Relaxed structures from a DFT study of As on Ga's site at the Ga core of the 90° Shockley partial in GaAs (F-43m)

They can include metastable forms and reference structures, such as a clean host or a free molecule. Learned potentials proposed many of the starting structures, and made any amorphous part.

The defect in the dipole's cell (As289Ga287, charge +1, net moment 1 μB), relaxed in r2SCAN:
576
Lattice="19.6274 -19.6999 0.0151 21.968 19.6999 -0.0305 0 0 16.0337" pbc="T T T"
As 15.679 -13.533 0.011
As 22.619 -13.535 0.007
Ga 18 -12.711 0.012
As 10.983 -10.255 0.022
As 17.971 -10.251 0.012
Ga 20.291 -9.434 0.008
As 20.329 -6.975 0.01
As 27.203 -6.992 0.001
Ga 22.646 -6.152 0.005
Ga 29.506 -6.204 0.019
Ga 8.63 -6.125 0.012
Ga 15.717 -6.147 0.006
As 15.852 -3.689 0.009
As 22.77 -3.692 0.003
As 29.563 -3.747 0.013
Ga 3.8 -2.855 0.006
Ga 18.212 -2.865 0.005
Ga 25.089 -2.863 -0.005
As 18.543 -0.421 0.005
Ga 1.092 0.419 0.015
Ga 7.844 0.433 0.036
As 35.442 2.826 0.003
As 21.147 2.874 -0.003
As 14.357 2.992 -0.008
Ga 16.642 3.747 0.002
Ga 23.478 3.712 -0.006
Ga 37.753 3.709 -0.013
As 30.601 6.105 0.03
As 16.71 6.181 0.006
As 23.587 6.168 -0.002
Ga 19.004 6.989 -0.002
Ga 25.917 6.983 0.002
Ga 32.938 6.954 0
As 12.133 9.406 -0.013
As 19.024 9.435 0.002
As 25.955 9.448 -0.003
Ga 14.43 10.2 0.026
Ga 21.32 10.264 -0.007
Ga 28.282 10.272 0.01
As 21.281 12.719 -0.011
As 28.263 12.749 -0.008
Ga 16.687 13.46 -0.01
Ga 23.582 13.545 -0.015
As 23.469 16 -0.026
Ga 18.845 16.797 -0.022
As 3.437 -0.408 0.068
Ga 30.586 3.619 0.085
As 14.404 12.639 0.069
Ga 31.872 -3.02 0.216
Ga 13.902 0.606 0.266
As 32.428 -0.629 0.725
Ga 11.658 0.591 1.301
As 34.721 -0.619 1.74
As 28.792 -0.476 1.949
Ga 24.333 0.428 1.933
As 10.963 2.913 1.887
Ga 8.702 7.009 1.945
As 16.977 -16.817 2.01
Ga 19.281 -15.983 2.014
As 19.168 -13.532 2.013
As 26.041 -13.499 1.987
Ga 14.472 -12.749 2.018
Ga 21.473 -12.712 2.01
As 14.47 -10.267 2.016
As 21.44 -10.258 2.01
As 28.306 -10.26 1.989
Ga 30.616 -9.512 2.001
Ga 9.819 -9.395 2.029
Ga 16.805 -9.438 2.019
Ga 23.741 -9.432 2.008
As 30.606 -7.085 2.008
As 16.848 -6.968 2.026
As 23.771 -6.98 2.008
As 9.842 -6.896 2.024
Ga 19.186 -6.152 2.017
Ga 26.076 -6.176 2.002
Ga 12.213 -6.125 1.983
As 5.03 -3.665 2.012
As 12.378 -3.664 1.982
As 19.317 -3.692 2.024
As 26.169 -3.719 2
Ga 35.104 -3.039 2.007
Ga 21.653 -2.856 2.005
Ga 28.472 -2.934 2.014
Ga 14.773 -2.813 2.022
As 21.979 -0.408 1.986
Ga 17.515 0.416 2.037
Ga 39.265 0.431 1.968
As 4.227 2.879 1.995
As 17.722 2.87 2.006
As 24.64 2.875 1.987
Ga 34.152 3.572 2.008
Ga 20.025 3.701 2.004
Ga 27.011 3.672 1.997
Ga 6.478 3.764 1.962
Ga 13.207 3.812 1.968
As 27.09 6.142 2
As 34.101 6.073 1.996
As 13.268 6.23 2.001
As 20.131 6.155 2.003
Ga 29.437 6.944 2.04
Ga 15.573 6.979 2.01
Ga 22.439 6.99 2.002
As 15.58 9.414 2.025
As 22.475 9.448 2
As 29.465 9.435 2.014
Ga 17.87 10.237 2.007
Ga 24.789 10.275 2
As 17.831 12.684 2.006
As 24.765 12.737 1.992
Ga 20.115 13.522 1.994
Ga 27.083 13.573 2.001
As 20.002 15.975 1.981
Ga 22.279 16.818 1.976
As 21.951 19.273 1.98
Ga 32.89 -6.307 2.115
Ga 7.338 -2.757 2.085
As 15.223 -0.398 2.066
Ga 4.628 0.434 2.058
As 31.707 2.772 2.137
As 32.853 -3.876 2.24
As 7.021 -0.315 2.194
Ga 31.035 0.396 2.455
As 11.756 -0.378 3.626
Ga 11.21 -2.761 3.939
As 38.069 -0.431 3.91
Ga 27.648 0.405 3.903
Ga 35.687 0.414 3.877
Ga 9.857 3.798 3.922
As 9.847 6.229 3.938
As 20.433 -16.822 4.016
Ga 22.722 -15.99 4.02
As 15.675 -13.545 4.018
As 22.615 -13.541 4.014
Ga 17.998 -12.719 4.016
Ga 24.905 -12.718 4.008
As 10.983 -10.263 4.028
As 17.973 -10.26 4.018
As 24.864 -10.273 4.009
Ga 27.16 -9.48 3.998
Ga 13.315 -9.415 4.024
Ga 20.292 -9.44 4.014
As 20.331 -6.983 4.016
As 27.159 -7.047 4.007
As 13.349 -6.931 4.023
Ga 29.468 -6.337 4.012
Ga 22.645 -6.153 4.01
Ga 15.7 -6.121 4.035
Ga 8.672 -6.002 4.029
As 29.46 -3.922 4.002
As 36.234 -3.771 4.03
As 22.766 -3.697 4.007
As 8.713 -3.493 4.021
Ga 3.784 -2.871 4.012
Ga 25.08 -2.875 4
Ga 18.197 -2.848 4.037
As 3.435 -0.419 4.01
As 25.35 -0.422 3.974
Ga 1.116 0.424 3.989
Ga 14.056 0.396 4.048
Ga 20.884 0.424 4.025
As 28.15 2.829 4.024
As 14.285 2.867 3.955
As 21.159 2.874 4.004
As 35.412 2.857 3.995
As 7.569 3.007 3.985
Ga 16.582 3.683 4.002
Ga 23.491 3.705 3.996
Ga 37.75 3.698 3.978
As 16.682 6.136 4.012
As 23.598 6.167 4
Ga 32.939 6.942 4.008
Ga 12.137 7.014 4.002
Ga 18.982 6.96 4.006
Ga 25.928 6.989 4.001
As 12.129 9.44 4.009
As 19.012 9.412 4.006
As 25.971 9.46 3.999
Ga 14.439 10.19 4.038
Ga 21.309 10.25 4.004
Ga 28.301 10.301 4.01
As 21.272 12.706 3.997
As 28.308 12.787 3.997
Ga 16.687 13.478 4.018
Ga 23.573 13.533 3.993
As 23.457 15.988 3.979
Ga 18.847 16.817 3.977
As 15.823 -3.655 4.073
As 18.536 -0.405 4.08
Ga 30.569 3.611 4.132
As 30.596 6.098 4.072
As 14.422 12.619 4.078
Ga 31.669 -3.047 4.244
Ga 8.068 0.624 4.282
As 31.154 -0.642 4.771
Ga 10.306 0.597 5.315
As 28.852 -0.624 5.762
As 34.773 -0.483 5.925
Ga 39.242 0.419 5.924
As 10.942 2.917 5.9
As 16.954 -16.825 6.016
Ga 19.265 -15.995 6.018
As 19.158 -13.54 6.023
As 26.041 -13.5 6.023
Ga 14.51 -12.712 6.026
Ga 21.465 -12.721 6.02
As 21.43 -10.266 6.021
As 28.309 -10.263 6.001
As 14.492 -10.247 6.023
Ga 30.61 -9.487 6.03
Ga 9.817 -9.395 6.03
Ga 16.822 -9.429 6.023
Ga 23.732 -9.442 6.011
As 30.604 -7.058 6.039
As 16.865 -6.97 6.025
As 23.756 -6.993 6.016
As 9.83 -6.901 6.028
Ga 19.198 -6.154 6.022
Ga 26.062 -6.205 6.013
Ga 12.178 -6.057 6.024
As 26.129 -3.758 6.014
As 5 -3.697 6.005
As 19.336 -3.699 6.027
As 12.241 -3.569 6.03
Ga 28.427 -3.029 5.987
Ga 21.668 -2.862 6.018
Ga 35.077 -2.947 6.017
Ga 7.303 -2.804 6.003
As 21.994 -0.415 6.021
Ga 4.462 0.42 6.045
Ga 24.312 0.44 6
As 4.229 2.881 6.008
As 17.698 2.866 6.012
As 24.623 2.884 6.009
Ga 13.232 3.713 5.969
Ga 20.017 3.689 6.005
Ga 26.978 3.7 6.002
Ga 34.231 3.689 6.037
Ga 6.491 3.762 6.014
As 20.124 6.147 6.009
As 13.257 6.16 5.99
As 27.078 6.161 6.013
As 34.153 6.152 6.012
Ga 8.708 6.999 5.96
Ga 15.556 6.956 6.017
Ga 22.435 6.976 6.004
Ga 29.421 6.972 6.048
As 15.575 9.398 6.038
As 22.47 9.435 6.005
As 29.457 9.451 6.022
Ga 17.869 10.218 6.011
Ga 24.783 10.257 6.003
As 17.839 12.664 6.009
As 24.751 12.717 5.996
Ga 20.115 13.527 5.999
Ga 27.064 13.548 5.993
As 20.003 15.985 5.985
Ga 22.284 16.826 5.983
As 21.967 19.285 5.958
Ga 32.899 -6.295 6.092
Ga 14.653 -2.779 6.074
As 6.744 -0.396 6.077
Ga 17.334 0.422 6.072
As 32.866 -3.861 6.173
As 14.938 -0.331 6.195
As 31.906 2.823 6.152
Ga 32.548 0.441 6.461
As 10.192 -0.389 7.625
Ga 10.81 -2.772 7.921
As 25.511 -0.421 7.941
Ga 27.903 0.417 7.898
Ga 35.925 0.389 7.88
Ga 9.871 3.771 7.918
As 20.424 -16.824 8.023
Ga 22.714 -15.992 8.02
As 15.679 -13.535 8.034
As 22.62 -13.536 8.022
Ga 18 -12.71 8.031
Ga 24.902 -12.675 8.013
As 10.981 -10.251 8.039
As 17.972 -10.25 8.033
As 24.878 -10.233 8.016
Ga 13.315 -9.419 8.023
Ga 20.291 -9.434 8.027
Ga 27.184 -9.44 8.005
As 20.329 -6.975 8.032
As 27.203 -6.993 8.017
As 13.358 -6.945 8.005
Ga 22.646 -6.151 8.024
Ga 29.507 -6.205 8.036
Ga 8.59 -6.116 8.028
Ga 15.708 -6.14 8.027
As 36.226 -3.798 8.003
As 8.5 -3.659 8.019
As 15.838 -3.685 8.029
As 22.771 -3.692 8.027
As 29.563 -3.747 8.03
Ga 3.8 -2.863 8.018
Ga 18.199 -2.865 8.027
Ga 25.09 -2.863 8.015
As 18.539 -0.423 8.02
As 38.22 -0.438 7.961
Ga 1.093 0.418 8.029
Ga 20.86 0.424 8.003
As 35.441 2.825 8.02
As 7.626 2.884 7.991
As 21.144 2.872 8.014
As 28.186 2.857 7.983
As 14.363 3.002 8.005
Ga 23.475 3.709 8.011
Ga 37.753 3.708 8.006
Ga 16.646 3.752 8.016
As 30.601 6.106 8.047
As 9.841 6.203 7.958
As 16.713 6.185 8.022
As 23.583 6.163 8.014
Ga 12.139 6.978 7.991
Ga 19.006 6.991 8.015
Ga 25.912 6.976 8.018
Ga 32.938 6.958 8.017
As 12.134 9.407 8.003
As 19.024 9.436 8.019
As 25.946 9.437 8.014
Ga 14.43 10.201 8.042
Ga 21.32 10.264 8.009
Ga 28.27 10.26 8.025
As 21.279 12.718 8.005
As 28.244 12.725 8.006
Ga 16.687 13.461 8.006
Ga 23.58 13.543 8
As 23.467 15.998 7.988
Ga 18.845 16.797 7.992
As 3.434 -0.414 8.079
Ga 7.902 0.407 8.055
Ga 30.586 3.619 8.102
As 14.404 12.64 8.085
Ga 31.873 -3.019 8.233
Ga 13.898 0.621 8.278
As 32.429 -0.629 8.742
Ga 11.648 0.615 9.29
As 34.722 -0.619 9.757
As 12.241 -3.568 9.881
As 10.969 2.929 9.905
As 16.977 -16.818 10.027
Ga 19.28 -15.984 10.029
As 19.168 -13.533 10.03
As 26.042 -13.5 10
Ga 14.47 -12.744 10.037
Ga 21.473 -12.713 10.025
As 14.466 -10.259 10.035
As 21.441 -10.259 10.026
As 28.307 -10.261 10.005
Ga 30.616 -9.513 10.018
Ga 9.815 -9.391 10.045
Ga 16.802 -9.433 10.038
Ga 23.742 -9.432 10.024
As 30.607 -7.085 10.025
As 16.842 -6.963 10.046
As 23.773 -6.981 10.025
As 9.827 -6.896 10.028
Ga 19.181 -6.151 10.036
Ga 26.078 -6.177 10.02
Ga 12.175 -6.051 9.969
As 5.012 -3.67 10.031
As 19.306 -3.691 10.045
As 26.172 -3.719 10.018
Ga 35.105 -3.039 10.023
Ga 21.646 -2.856 10.025
Ga 28.474 -2.934 10.031
Ga 7.325 -2.787 10.049
Ga 14.686 -2.803 10.007
As 28.793 -0.476 9.966
As 21.976 -0.408 10.003
Ga 17.507 0.414 10.05
Ga 24.332 0.427 9.95
Ga 39.263 0.429 9.984
As 4.229 2.877 10.008
As 17.719 2.87 10.021
As 24.638 2.874 10.004
Ga 34.153 3.573 10.025
Ga 20.023 3.7 10.021
Ga 27.01 3.67 10.014
Ga 6.481 3.762 9.963
Ga 13.211 3.821 9.981
As 27.088 6.14 10.016
As 34.1 6.075 10.012
As 13.271 6.237 10.017
As 20.129 6.154 10.02
Ga 8.702 7.009 9.957
Ga 15.576 6.983 10.026
Ga 22.436 6.987 10.019
As 15.582 9.417 10.042
As 22.471 9.445 10.017
As 29.462 9.432 10.029
Ga 17.871 10.238 10.024
Ga 24.785 10.27 10.016
As 17.831 12.685 10.023
As 24.757 12.731 10.008
Ga 20.115 13.522 10.011
Ga 27.071 13.569 10.009
As 19.999 15.975 9.997
Ga 22.276 16.817 9.989
As 21.948 19.272 9.993
Ga 32.891 -6.307 10.132
As 15.215 -0.397 10.074
Ga 4.625 0.431 10.064
Ga 29.435 6.943 10.057
As 7.006 -0.337 10.188
As 31.707 2.772 10.154
As 32.854 -3.876 10.256
Ga 31.035 0.396 10.472
As 11.765 -0.356 11.62
Ga 11.144 -2.725 11.906
As 38.07 -0.432 11.928
Ga 27.648 0.405 11.92
Ga 35.687 0.413 11.894
Ga 9.852 3.806 11.93
As 20.431 -16.822 12.031
Ga 22.72 -15.989 12.029
As 15.676 -13.545 12.033
As 22.615 -13.541 12.029
Ga 17.998 -12.719 12.032
Ga 24.905 -12.718 12.02
As 10.981 -10.262 12.042
As 17.973 -10.26 12.033
As 24.865 -10.273 12.025
Ga 27.162 -9.481 12.014
Ga 13.303 -9.387 12.032
Ga 20.293 -9.441 12.03
As 20.332 -6.984 12.031
As 27.161 -7.048 12.024
As 13.322 -6.888 12.014
Ga 29.469 -6.338 12.029
Ga 22.645 -6.153 12.027
Ga 15.684 -6.11 12.049
Ga 8.662 -6.005 12.029
As 29.462 -3.922 12.019
As 36.234 -3.771 12.047
As 22.766 -3.698 12.023
As 8.678 -3.492 12.018
Ga 3.765 -2.872 12.018
Ga 25.08 -2.876 12.017
Ga 18.164 -2.844 12.047
As 3.426 -0.418 12.017
As 25.35 -0.422 11.991
Ga 1.11 0.424 12.003
Ga 20.88 0.423 12.041
As 28.15 2.829 12.041
As 14.286 2.873 11.971
As 21.157 2.874 12.021
As 35.412 2.856 12.012
As 7.562 3.017 11.994
Ga 16.584 3.685 12.018
Ga 23.489 3.704 12.013
Ga 37.75 3.697 11.994
As 16.682 6.138 12.029
As 9.847 6.234 11.956
As 23.597 6.166 12.017
Ga 32.94 6.942 12.025
Ga 12.139 7.014 12.019
Ga 18.982 6.961 12.023
Ga 25.926 6.988 12.017
As 12.13 9.44 12.027
As 19.012 9.412 12.024
As 25.969 9.459 12.016
Ga 21.308 10.249 12.021
Ga 28.299 10.299 12.023
As 21.271 12.705 12.016
As 28.3 12.786 12.009
Ga 16.688 13.478 12.035
Ga 23.571 13.532 12.01
As 23.444 15.985 11.997
Ga 18.847 16.816 11.995
As 15.767 -3.643 12.063
As 18.529 -0.404 12.094
Ga 14.063 0.405 12.057
Ga 30.569 3.611 12.149
As 30.596 6.099 12.089
Ga 14.439 10.19 12.055
As 14.422 12.619 12.096
Ga 31.671 -3.047 12.26
Ga 8.023 0.627 12.258
As 31.154 -0.642 12.788
Ga 10.276 0.636 13.233
As 28.853 -0.624 13.779
As 34.774 -0.483 13.943
Ga 39.242 0.419 13.942
As 10.935 2.923 13.92
As 16.954 -16.825 14.032
Ga 19.265 -15.995 14.034
As 19.158 -13.54 14.039
As 26.038 -13.496 14.039
Ga 14.509 -12.707 14.036
Ga 21.466 -12.721 14.036
As 21.431 -10.266 14.037
As 28.309 -10.263 14.019
As 14.489 -10.239 14.025
Ga 30.611 -9.488 14.047
Ga 9.816 -9.409 14.046
Ga 16.821 -9.427 14.036
Ga 23.733 -9.443 14.028
As 16.861 -6.967 14.032
As 23.757 -6.994 14.032
As 9.82 -6.911 14.031
Ga 19.196 -6.153 14.034
Ga 26.063 -6.205 14.029
Ga 12.159 -6.086 14.049
As 26.13 -3.759 14.029
As 4.978 -3.698 14.018
As 19.326 -3.698 14.03
As 12.208 -3.569 14
Ga 28.428 -3.029 14.003
Ga 21.662 -2.862 14.029
Ga 35.077 -2.947 14.034
Ga 7.259 -2.773 13.951
As 21.993 -0.416 14.036
Ga 24.311 0.44 14.016
As 4.219 2.886 14.023
As 17.699 2.869 14.029
As 24.623 2.884 14.026
Ga 13.233 3.708 13.986
Ga 20.018 3.69 14.023
Ga 26.978 3.699 14.019
Ga 6.48 3.768 14.023
As 20.125 6.148 14.026
As 13.255 6.156 14.008
As 27.078 6.161 14.03
As 34.154 6.152 14.028
Ga 8.707 7 13.978
Ga 15.555 6.954 14.035
Ga 22.437 6.978 14.021
As 22.471 9.436 14.023
As 29.454 9.45 14.037
Ga 17.868 10.217 14.028
Ga 24.785 10.258 14.02
As 17.838 12.663 14.027
As 24.753 12.718 14.014
Ga 20.115 13.527 14.017
Ga 27.067 13.548 14.007
As 20.002 15.985 14.004
Ga 22.281 16.827 14.002
As 21.967 19.286 13.976
As 30.604 -7.058 14.056
Ga 32.899 -6.295 14.11
Ga 14.667 -2.757 14.105
As 6.723 -0.375 14.077
Ga 4.437 0.426 14.055
Ga 17.343 0.427 14.091
Ga 34.232 3.688 14.054
Ga 29.42 6.971 14.065
As 15.574 9.396 14.056
As 32.867 -3.861 14.19
As 14.94 -0.318 14.21
As 31.907 2.823 14.168
Ga 32.549 0.441 14.477
As 10.158 -0.297 15.583
Ga 27.903 0.417 15.914
Ga 35.926 0.389 15.897
Ga 9.866 3.771 15.941
As 20.423 -16.823 16.041
Ga 22.711 -15.99 16.04
Ga 24.9 -12.675 16.033
As 24.877 -10.234 16.034
Ga 13.32 -9.432 16.034
Ga 27.183 -9.44 16.023
As 13.367 -6.957 16.017
As 36.225 -3.798 16.021
As 8.435 -3.634 15.995
As 10.774 -2.715 15.957
As 25.511 -0.421 15.956
As 38.221 -0.438 15.979
Ga 20.864 0.426 16.02
As 7.612 2.903 16.008
As 28.186 2.857 16
As 9.839 6.203 15.978
Ga 12.139 6.976 16.009
